Computed properties of HfTa2WC4 (P2/m)

HfTa2WC4 was derived from Ti3MoC4 (R-3m; itself a constructed crystal) by replacing Ti by Ta, then replacing Mo by W, then replacing 33.3% of the Ta by Hf in an ordered pattern.

r2SCAN: meta-GGA DFT (our DFT code), gave the structure
HISS+SOC: hybrid DFT (our DFT code), at the r2SCAN geometry
MACE-MPA-0: machine-learned potential, relaxed for itself

Computing times, on virtual CPUs of a shared AMD EPYC server
Method | k-points | One run
r2SCAN (our DFT code) | 10×6×3 | 2.1 min on 1 CPU
r2SCAN (VASP) | 10×6×3 | not given
HISS+SOC (our DFT code) | 10×6×3 | 7.6 min on 16 CPUs
HSE06 (our DFT code) | 10×6×3 | 2.2 min on 8 CPUs
MACE-MPA-0 | n/a | under 1 s on 1 CPU
One run is the wall time to compute the 16-atom cell from scratch, at fixed geometry with those k-points, plus any analysis of its bands, orbitals and charges, which differs between methods.

A machine-learned potential finds that this structure, once disturbed, distorts and gains at least 6 meV per atom. The formation energy's elemental references include diamond-cubic C. HISS+SOC tends to make a metal's bands too wide and its moments too large, so a GGA is often nearer to measurement. HISS is a doubly range-separated hybrid on PBE, with exact exchange only at middle range. The density of states is a broadened average over interpolated bands, and can be 20% or more from the value at the Fermi level itself.

data_HfTa2WC4
_symmetry_space_group_name_H-M 'P2/m'
_symmetry_Int_Tables_number 10
_cell_length_a 5.483
_cell_length_b 3.164
_cell_length_c 10.479
_cell_angle_alpha 90
_cell_angle_beta 100.09
_cell_angle_gamma 90
loop_
_atom_site_label
_atom_site_fract_x
_atom_site_fract_y
_atom_site_fract_z
C1 0.1307 0 0.3802
C2 0.3771 0.5 0.6188
C3 0.1212 0.5 0.8756
C4 0.3715 0 0.126
Ta1 0 0 0
Ta2 0.5 0.5 0
Hf1 0.2492 0 0.7467
Ta3 0.2506 0.5 0.2522
W1 0 0.5 0.5
W2 0.5 0 0.5

Property | r2SCAN | HISS+SOC | MACE-MPA-0
Formation energy (eV/atom) | −0.635 | n/a | −0.573
Volume per atom (Å³) | 11.19 | n/a | 11.24
Bulk modulus (GPa) | n/a | n/a | 358
Density of states within 0.4 eV of E_F (states/eV per atom) | 0.30 | 0.25 | n/a

It has no band gap in r2SCAN, and the states at the Fermi level are mainly Ta d and W d. It has none in HISS+SOC or HSE06 either.

At 0 K, MACE-MPA-0 finds it unstable, with imaginary vibration at the zone centre (down to 44i cm⁻¹).